Relaxed structures from a DFT study of gaseous GeCl2I2; name: dichlorodiiodogermane

They can include metastable forms and fragments. An ion may have rearranged or come apart. Learned potentials proposed many of the starting structures.

The neutral form of GeCl2I2 (2 Cl, 1 Ge and 2 I atoms, singlet), relaxed in ωB97X-D3(BJ):
5
pbc="F F F"
Ge -0.027 0.04 0.008
Cl -0.155 1.655 -1.364
Cl -1.266 0.512 1.667
I 2.296 -0.202 0.764
I -0.848 -2.004 -1.074

The cation of GeCl2I2 (2 Cl, 1 Ge and 2 I atoms, charge +1, doublet), relaxed in ωB97X-D3(BJ):
5
pbc="F F F"
Ge -0.174 0.265 0.039
Cl -0.217 1.778 -1.378
Cl -1.341 0.603 1.719
I 2.113 -0.612 0.539
I -0.38 -2.035 -0.919

The anion of GeCl2I2 (2 Cl, 1 Ge and 2 I atoms, charge -1, doublet), relaxed in ωB97X-D3(BJ):
5
pbc="F F F"
Ge 0.065 -0.191 0.032
Cl -1.908 0.548 -0.654
Cl 1.152 1.723 0.288
I 1.14 -1.166 -2.255
I -0.448 -0.914 2.589
